Relaxed structures: amorphous Cu55Au20La20P5

A learned potential made each cell by melting and quenching, and DFT then relaxed it at 0 K.

A cell of the glass, with its volume free (20 Au, 55 Cu, 20 La and 5 P atoms), relaxed in r2SCAN:
100
Lattice="12.2589 0 0 0 12.2589 0 0 0 12.2589" pbc="T T T"
Cu 1.469 6.039 0.055
La 5.745 8.726 0.243
Cu 11.354 6.875 0.697
P 5.486 2.552 0.905
Cu 8.796 7.682 0.933
La 2.847 1.026 1.026
Au 11.199 4.258 1.215
Au 0.075 11.63 1.167
Au 1.794 3.807 1.402
Au 9.596 1.586 1.462
Au 3.615 6.779 1.716
La 1.465 8.889 1.658
Cu 9.894 11.192 1.737
La 8.05 4.122 1.79
La 6.836 0.227 2.022
Cu 10.661 8.869 2.07
Cu 8.11 9.659 2.372
Cu 0.643 5.806 2.608
Au 9.911 6.479 2.882
P 5.723 9.911 3
La 12.1 1.76 3.284
La 6.817 7.085 3.333
Cu 1.582 11.408 3.269
La 4.049 4.152 3.396
Cu 9.516 0.124 3.787
Cu 10.968 4.39 3.778
Cu 4.104 8.44 3.799
Cu 11.506 10.581 3.757
Cu 12.043 7.732 3.889
Au 2.807 1.398 4.065
Cu 2.299 6.846 4.139
Cu 9.682 8.84 4.154
Cu 9.313 2.641 4.342
Cu 7.327 10.452 4.583
Cu 1.63 9.269 4.687
Au 6.967 4.06 4.758
Cu 0.767 4.935 4.942
Cu 5.135 1.995 4.981
La 4.055 11.145 5.158
Cu 4.758 6.478 5.336
Cu 9.572 10.761 5.602
Au 0.845 11.816 5.662
Cu 8.11 8.511 5.818
Cu 11.525 9.167 5.827
Cu 10.744 0.644 6.008
La 9.997 6.273 5.961
Cu 5.748 8.712 6.031
La 7.687 1.004 6.059
Au 11.227 3.296 6.125
Cu 2.837 5.432 6.155
Cu 6.984 6.337 6.269
Au 0.852 7.15 6.343
Cu 3.346 8.197 6.259
La 1.901 2.596 6.835
Cu 8.581 3.761 6.856
Cu 7.36 10.424 7.112
Cu 1.575 9.627 7.208
Au 4.921 0.844 7.351
La 5.389 4.117 7.501
Cu 11.635 10.813 7.544
Cu 9.594 9.2 7.557
Cu 5.057 7.092 7.779
Cu 9.953 1.957 7.981
Cu 9.436 11.741 7.962
Cu 7.452 7.962 8.071
Au 2.378 11.979 8.07
Cu 12.059 0.836 8.214
Au 11.594 5.464 8.338
Cu 11.869 8.315 8.273
Cu 7.891 5.506 8.385
La 4.757 10.005 8.782
Cu 7.114 12.241 8.819
La 2.084 6.254 9.014
Au 7.583 2.544 9.129
Cu 9.683 4.096 9.226
P 3.183 3.524 9.432
Cu 7.893 10.001 9.475
Cu 11.778 2.944 9.553
Cu 1.639 1.676 9.76
Au 10.549 10.041 9.761
Cu 6.556 6.71 10.007
P 4.469 7.397 9.984
La 9.552 7.165 10.333
La 4.892 1.337 10.353
La 1.013 10.993 10.523
Cu 7.702 4.556 10.749
La 9.619 0.457 10.851
Au 0.341 7.91 10.891
Cu 1.58 3.778 11.031
Cu 11.687 5.011 11.019
Cu 6.57 11.4 11.114
Cu 2.916 8.214 11.433
Cu 9.769 3.347 11.554
Au 3.859 10.879 11.693
Cu 7.414 2.277 11.8
La 4.515 4.929 11.778
Au 0.043 1.797 11.93
Au 8.501 10.043 12.059
P 7.297 6.279 12.202
Cu 11.042 9.597 12.195

A cell of the glass, with its volume free (20 Au, 55 Cu, 20 La and 5 P atoms), relaxed in r2SCAN:
100
Lattice="12.2542 0 0 0 12.2542 0 0 0 12.2542" pbc="T T T"
Au 5.745 8.032 0.071
La 4.652 11.07 0.051
Cu 12.047 11.908 0.243
Au 1.796 10.02 0.497
Cu 2.142 3.254 0.57
Cu 11.389 9.609 0.598
La 8.448 8.956 0.657
La 7.235 4.897 0.754
Cu 1.937 0.524 0.872
Cu 4.037 1.571 1.197
Cu 4.403 6.065 1.18
Cu 7.332 12.237 1.286
Au 11.307 7.357 1.615
P 9.818 3.649 1.675
Au 9.974 11.586 1.787
Cu 3.788 8.917 1.949
Cu 6.08 2.31 2.093
Au 3.861 3.821 2.432
La 1.784 6.594 2.402
Cu 5.913 7.272 2.638
Cu 5.929 9.821 2.607
La 0.122 2.452 2.817
Cu 5.655 0.079 3.003
Cu 2.855 0.774 3.151
Cu 10.083 9.223 3.234
La 0.816 10.714 3.258
Cu 7.963 10.894 3.419
La 8.572 1.719 3.536
La 9.604 5.851 3.743
Cu 7.755 8.475 3.653
Au 6.633 4.382 3.778
Cu 4.177 5.856 3.944
Au 3.878 10.809 4.066
Cu 4.089 8.259 4.204
Au 12.059 7.959 4.369
Au 2.006 4.282 4.487
Au 10.388 11.635 4.593
P 10.57 3.306 5.038
Cu 6.105 9.838 5.111
La 4.567 2.359 5.159
Cu 2.252 6.968 5.299
Au 6.784 0.138 5.412
Au 2.07 0.065 5.689
La 6.222 6.737 5.699
La 9.066 9.51 6.281
Cu 12.202 10.629 6.258
Cu 3.452 5.171 6.484
La 12.102 5.223 6.539
La 8.213 3.762 6.721
Au 1.989 2.685 6.842
Cu 0.165 8.3 6.775
La 11.513 1.149 6.87
P 9.194 6.486 6.893
La 2.904 9.439 6.897
Cu 4.942 11.565 6.875
Cu 8.596 0.552 7
P 5.405 4.417 7.577
Au 5.813 8.999 7.648
Cu 1.947 6.795 7.713
Cu 3.207 0.441 8.196
Cu 4.335 6.577 8.332
Cu 10.529 7.806 8.285
Cu 7.201 10.99 8.298
Cu 1.11 11.251 8.453
Cu 11.13 10.206 8.563
La 6.184 1.368 8.8
Au 9.421 2.225 8.937
Cu 10.157 5.523 8.995
Cu 9.386 11.883 9.02
Cu 1.294 1.511 9.109
Cu 0.564 8.472 9.089
Au 11.926 3.577 9.156
Cu 4.485 10.882 9.225
La 7.221 6.755 9.27
La 2.903 4.059 9.373
Cu 0.25 6.159 9.473
Cu 8.891 9.507 9.479
Cu 11.631 0.155 9.913
Cu 4.507 8.412 9.934
Cu 2.473 7.076 9.99
Cu 2.468 9.663 10.109
Cu 6.551 9.543 10.224
Au 6.142 3.98 10.262
Cu 8.688 4.215 10.337
Cu 10.69 8.109 10.7
Cu 0.132 10.15 10.698
Cu 1.825 11.96 10.705
Au 3.725 1.447 10.81
Cu 4.6 6.067 10.96
Au 7.516 11.743 10.997
Cu 10.118 10.832 11.13
P 9.172 6.385 11.283
Au 0.408 1.995 11.526
Cu 0.717 7.739 11.623
La 9.563 1.546 11.929
Cu 6.158 1.683 11.971
La 11.529 4.956 11.962
Cu 2.38 5.551 11.983
Cu 4.442 3.756 12.137
Cu 3.146 7.929 12.099

A cell of the glass, with its volume free (20 Au, 55 Cu, 20 La and 5 P atoms), relaxed in r2SCAN:
100
Lattice="12.2603 0 0 0 12.2603 0 0 0 12.2603" pbc="T T T"
Cu 11.126 8.481 0.093
Cu 3.187 4.708 0.241
La 1.998 10.787 0.179
Cu 6.913 8.433 0.39
Cu 5.642 4.775 0.552
P 6.928 0.746 0.761
Cu 9.262 4.531 0.808
Cu 9.098 7.138 0.806
Cu 9.051 9.595 0.757
Cu 1.276 3.333 1.035
Cu 9.009 11.981 1.039
La 3.994 7.394 1.407
Cu 1.727 1.002 1.568
La 12.057 5.894 1.633
Cu 11.163 3.065 1.705
Cu 11.442 0.645 1.794
Cu 6.944 6.374 1.802
Cu 11.06 10.549 1.753
Cu 0.592 8.89 1.861
La 4.63 2.19 2.148
Cu 7.346 4.054 2.183
La 5.815 10.817 2.3
Cu 10.424 8.326 2.566
Cu 7.892 8.449 2.64
Au 2.526 4.659 2.876
Cu 9.188 5.983 2.883
Cu 5.195 5.029 3.035
Cu 8.908 10.608 3.04
Cu 0.757 11.347 2.98
P 3.014 11.97 2.961
La 8.681 1.529 3.367
Cu 2.582 9.742 3.367
Au 1.669 7.308 3.67
Cu 5.984 7.382 3.784
Au 10.547 4.083 4.007
La 0.618 1.947 4.116
Cu 10.876 11.643 4.082
Cu 0.117 9.279 4.205
Cu 11.01 6.914 4.47
P 6.172 0.579 4.578
Cu 4.469 9.012 4.699
Cu 10.076 9.4 4.737
Cu 0.611 5.12 4.792
Au 8.41 7.439 4.962
Au 4.726 3.097 5.139
La 7.342 4.732 5.123
La 3.598 5.949 5.579
La 7.448 10.367 5.898
La 3.617 12.096 5.894
Cu 10.607 0.909 6.043
Cu 0.491 7.414 6.112
Au 2.272 9.299 6.071
Cu 9.476 2.995 6.167
Au 2.182 3.375 6.336
Cu 10.495 5.287 6.343
Au 5.969 7.653 6.382
Cu 11.829 3.18 6.619
Au 10.286 7.867 6.916
La 11.751 10.598 6.932
Cu 0.564 5.278 7.237
Au 0.981 0.969 7.305
La 6.843 1.598 7.285
Au 5.533 4.451 7.758
Au 2.288 6.985 8.084
P 5.625 11.31 8.168
Au 9.126 11.952 8.152
Au 3.861 2.067 8.275
Cu 8.585 3.642 8.268
Cu 6.403 9.084 8.507
Cu 8.886 9.27 8.532
La 7.909 6.452 8.578
Cu 4.861 6.938 8.589
Au 10.893 4.788 8.869
La 3.472 9.575 9.061
La 11.039 1.701 9.289
La 11.94 7.631 9.456
La 2.14 4.23 9.657
Au 0.747 11.093 9.715
Cu 1.969 1.038 9.797
Cu 6.752 3.714 9.953
Cu 8.095 1.667 10.076
Au 10.491 10.126 10.298
Cu 5.319 5.559 10.54
Cu 3.303 6.815 10.575
Cu 5.764 7.952 10.637
La 4.986 0.545 10.722
Cu 9.044 3.943 10.665
La 7.526 10.909 10.661
Cu 8.819 8.172 10.899
Cu 4.684 3.325 11.144
Cu 10.091 6.056 11.165
Au 11.739 4.012 11.459
Cu 7.532 5.9 11.618
Cu 0.386 1.528 11.858
Cu 2.755 2.074 11.864
Au 1.416 7.727 11.941
P 4.888 9.815 11.875
Cu 11.139 11.882 11.907
Au 9.775 1.875 12.176
Cu 7.23 2.855 12.222

A cell of the glass, with its volume free (20 Au, 55 Cu, 20 La and 5 P atoms), relaxed in r2SCAN:
100
Lattice="12.2537 0 0 0 12.2537 0 0 0 12.2537" pbc="T T T"
Cu 8.23 1.543 0.047
Cu 10.779 0.711 0.128
La 1.617 1.137 0.13
Cu 3.151 10.667 0.081
Cu 6.551 11.993 0.424
Cu 8.003 7.566 0.573
La 3.188 6.731 0.837
Cu 5.822 4.724 1.045
Cu 10.195 6.619 0.97
Cu 3.764 3.327 1.078
Cu 7.427 9.851 1.358
Cu 11.644 11.067 1.381
Au 4.263 0.516 1.484
Cu 0.36 6.306 1.534
Cu 0.002 8.788 1.524
Cu 5.818 7.982 1.61
La 10.593 3.563 1.708
Cu 1.469 4.098 1.76
Cu 4.825 10.187 1.786
Cu 8.054 5.464 1.917
Au 7.339 2.933 2.017
Au 9.815 9.388 2.387
La 8.881 0.109 2.457
Au 11.89 0.986 2.621
Cu 2.706 2.081 2.908
La 2.154 10.765 3.027
Au 5.417 6.004 3.146
Cu 11.092 7.265 3.16
Au 1.469 7.724 3.39
Cu 4.191 8.327 3.504
Au 6.487 10.794 3.591
Cu 0.085 5.245 3.692
Cu 0.689 2.943 3.842
Cu 11.335 10.97 3.946
Au 9.778 5.277 4.041
La 7.885 7.606 3.974
La 5.385 1.442 4.385
Au 8.689 2.6 4.359
La 2.924 5.053 4.487
Cu 0.6 0.582 4.98
Cu 10.494 0.822 5.116
Au 6.175 4.357 5.139
Au 11.051 8.714 5.227
Cu 2.439 2.208 5.444
P 2.738 12.152 5.579
Cu 5.209 7.028 5.665
Au 2.649 8.078 5.78
La 4.812 10.144 6.039
La 8.643 10.739 5.989
Au 0.343 6.339 6.189
La 11.229 3.522 6.323
Au 8.563 4.825 6.437
Cu 8.539 1.368 6.582
P 7.122 8.234 6.738
Cu 4.307 3.774 6.781
P 6.399 0.268 7.003
La 0.574 10.504 7.039
Cu 6.526 2.659 7.166
Cu 1.932 3.886 7.2
Cu 0.831 1.446 7.299
Cu 3.509 6.148 7.36
Cu 10.61 0.401 7.586
La 9.876 7.339 7.709
La 3.786 1.165 8.117
La 6.339 5.701 8.232
Cu 5.451 8.545 8.35
Au 2.897 8.925 8.393
Au 8.844 3.128 8.59
P 9.906 10.574 8.623
Cu 7.744 9.383 8.853
Cu 5.483 11.025 8.869
Cu 11.531 2.089 9.036
Cu 3.547 4.279 9.104
La 1.081 6.042 9.209
Cu 1.58 2.773 9.439
Au 12.038 8.734 9.446
Cu 1.031 0.288 9.486
La 7.822 0.37 9.605
Au 5.999 2.988 9.7
Cu 10.788 4.456 9.662
Cu 2.975 11.035 9.887
Au 3.998 6.86 10.014
Cu 10.998 12.068 10.07
P 8.036 7.49 10.341
Cu 10.308 6.732 10.645
Cu 9.944 2.191 10.781
Cu 3.707 2.481 10.863
Cu 2.278 8.736 10.931
Cu 4.704 0.18 10.989
Cu 12.125 3.044 11.18
La 5.553 9.422 11.218
La 8.247 4.62 11.318
Cu 4.605 4.657 11.284
Au 0.646 10.644 11.422
La 9.818 9.643 11.523
Cu 2.054 4.153 11.578
Cu 6.066 6.593 11.692
Cu 0.173 7.627 11.733
Cu 11.875 5.274 11.796
Cu 5.8 2.221 12.231

A cell of the glass, with its volume free (20 Au, 55 Cu, 20 La and 5 P atoms), relaxed in r2SCAN:
100
Lattice="12.2394 0 0 0 12.2394 0 0 0 12.2394" pbc="T T T"
La 0.508 3.728 0.094
Cu 2.727 5.681 0.273
Cu 6.514 12.225 0.304
Cu 10.425 10.982 0.427
Cu 4.024 11.884 0.445
Au 5.404 6.419 0.503
La 6.018 9.406 0.454
Cu 2.947 9.593 0.73
Au 0.142 9.194 0.938
Cu 2.625 1.631 1.067
Au 9.078 8.858 1.151
Cu 9.319 4.253 1.254
Cu 5.666 2.016 1.431
Cu 1.978 7.457 1.615
La 9.02 1.193 1.672
Cu 0.218 1.265 1.744
P 7.297 3.655 2.123
La 11.045 6.717 2.182
Cu 11.825 11.303 2.318
Cu 2.028 11.786 2.255
Cu 4.303 8.07 2.456
Cu 1.421 5.275 2.583
Cu 4.179 10.604 2.705
Au 11.425 3.595 2.758
La 4.428 4.623 2.767
La 7.497 6.593 2.82
Au 6.351 12.049 2.849
Cu 8.23 10.465 2.851
Cu 4.005 0.855 2.955
Cu 2.027 9.438 3.071
Cu 11.945 9.27 3.697
Cu 11.055 1.101 3.789
Cu 6.161 9.395 3.799
Cu 6.769 2.307 3.924
Cu 9.547 8.733 3.854
Cu 2.618 7.059 3.99
La 1.487 2.284 4.208
Cu 10.256 11.087 4.154
Cu 2.811 11.415 4.619
Cu 0.407 11.506 4.586
Au 5.125 7.007 4.78
Cu 3.962 9.25 4.789
Au 8.646 0.777 4.916
Au 4.383 2.502 4.878
La 9.342 3.843 5.029
P 9.689 6.811 5.029
La 0.414 6.098 5.493
Au 8.133 10.275 5.509
Au 6.273 4.55 5.643
Au 1.583 8.892 5.65
La 5.53 11.86 5.901
Cu 3.721 5.113 5.971
P 12.056 3.56 6.48
Cu 7.271 2.218 6.636
La 10.921 9.369 6.606
Au 2.866 0.946 6.653
Cu 1.442 11.144 6.758
La 11.258 0.911 6.931
La 7.137 7.677 6.909
Cu 4.954 2.742 7.301
Cu 9.891 6.704 7.343
Au 8.014 4.737 7.833
Cu 5.195 5.075 8.142
La 3.357 7.814 8.109
La 2.198 3.503 8.191
Au 0.195 7.405 8.311
Cu 3.386 10.815 8.293
P 5.537 9.951 8.487
La 8.2 11.444 8.467
Au 8.906 2.202 8.67
Cu 1.669 0.246 8.831
Cu 6.389 1.624 8.926
Cu 1.025 9.967 8.863
Cu 4.136 0.829 8.977
P 11.209 11.109 9.044
La 10.944 4.664 9.052
Cu 8.595 6.661 9.495
Cu 4.67 3.157 9.661
Au 5.99 6.954 9.864
Au 0.01 1.886 9.961
Cu 7.353 9.093 9.975
Au 1.629 5.887 10.052
Cu 5.765 11.439 10.284
Cu 4.083 5.392 10.396
La 10.477 8.641 10.58
Cu 3.612 10.11 10.62
Cu 10.211 0.197 10.665
Cu 2.68 1.66 10.749
Cu 7.782 1.054 10.848
Cu 1.523 8.646 10.864
Cu 5.159 1.372 11.213
La 7.089 4.231 11.249
Au 9.9 2.723 11.345
Cu 3.636 7.716 11.395
Cu 8.313 10.92 11.489
La 1.01 11.635 11.58
Cu 10.059 5.753 11.693
Cu 7.948 7.142 11.785
Cu 0.299 6.762 12.004
Au 3.97 3.478 12.163

A cell of the glass, with its volume free (20 Au, 55 Cu, 20 La and 5 P atoms), relaxed in r2SCAN:
100
Lattice="12.2586 0 0 0 12.2586 0 0 0 12.2586" pbc="T T T"
Cu 12.195 6.814 0.027
La 10.009 4.366 0.202
Au 2.668 6.3 0.157
Cu 8.351 1.506 0.387
Cu 7.706 8.383 0.435
La 5.02 0.27 0.55
Cu 7.931 11.257 0.703
Cu 5.707 9.715 0.81
Cu 2.009 10.955 0.788
La 0.226 1.166 0.933
P 6.644 2.92 0.997
La 3.513 3.434 1.095
Cu 3.438 8.786 1.067
La 11.295 9.499 1.679
Au 0.416 3.96 1.894
La 6.861 5.617 1.924
Cu 1.483 7.709 1.875
Au 9.407 7.204 2.213
Au 9.972 0.269 2.447
Cu 11.849 6.409 2.431
Cu 5.334 8.034 2.472
Cu 8.704 2.674 2.62
P 2.498 12.255 2.652
Au 7.129 0.448 2.81
Au 3.88 5.853 2.821
Cu 4.253 10.348 2.793
Cu 1.788 10.076 3.117
Cu 6.152 2.782 3.227
La 7.567 9.805 3.264
Cu 1.676 2.062 3.482
Au 10.276 4.711 3.536
Cu 11.217 2.345 3.645
Cu 3.187 8.145 3.576
Cu 0.733 8.07 4.09
Au 3.81 3.308 4.269
Cu 10.748 7.357 4.508
Au 10.15 10.637 4.539
La 1.098 4.878 4.642
Au 8.028 7.059 4.593
Au 7.93 4.106 4.729
La 4.595 0.3 4.768
Au 5.247 9.023 5.021
La 0.364 0.024 5.093
La 8.718 1.135 5.598
La 5.405 5.744 5.572
Cu 6.015 2.758 5.685
Cu 11.833 9.222 5.844
Cu 1.904 2.377 6.065
Cu 11.426 2.78 6.176
Cu 9.285 8.762 6.156
La 2.591 9.07 6.244
Au 7.219 10.6 6.329
Cu 0.264 6.933 6.464
La 9.65 5.715 6.789
Cu 6.93 7.982 6.78
Cu 3.956 3.426 6.884
P 2.747 11.901 6.854
Au 2.652 5.959 6.961
Cu 10.399 10.677 7.225
Cu 7.536 3.719 7.413
Cu 12.21 4.573 7.764
Au 10.63 0.834 7.988
Au 5.626 1.881 8.037
Cu 4.811 7.596 7.976
Cu 0.518 2.163 8.145
Cu 2.884 1.403 8.222
Au 11.222 8.372 8.188
Cu 6.725 5.966 8.263
Cu 8.399 11.46 8.394
Cu 9.901 3.345 8.474
Cu 2.243 3.838 8.475
Cu 4.491 5.103 8.637
La 5.212 11.211 8.567
Cu 8.117 1.614 8.667
La 0.996 10.844 8.898
P 3.292 8.902 9.109
La 8.441 8.369 9.301
La 1.375 6.749 9.584
Cu 10.371 11.135 9.794
Au 10.777 5.913 9.862
Cu 11.692 3.431 10.081
Cu 11.986 0.911 10.318
Cu 1.625 2.475 10.42
La 6.741 3.637 10.417
Au 4.142 1.943 10.455
Cu 9.722 1.891 10.539
Cu 8.048 0.035 10.614
Cu 3.243 4.483 10.605
Cu 11.392 8.733 10.755
Cu 2.207 0.208 11.046
La 5.078 7.406 11.021
Cu 6.808 10.245 11.033
Au 3.733 10.303 11.159
P 7.751 6.259 11.389
Cu 12.213 10.951 11.538
Cu 9.338 9.903 11.599
Cu 0.924 4.449 11.698
Cu 9.774 7.348 11.914
Cu 1.371 8.894 11.889
Cu 10.111 12.2 12.033
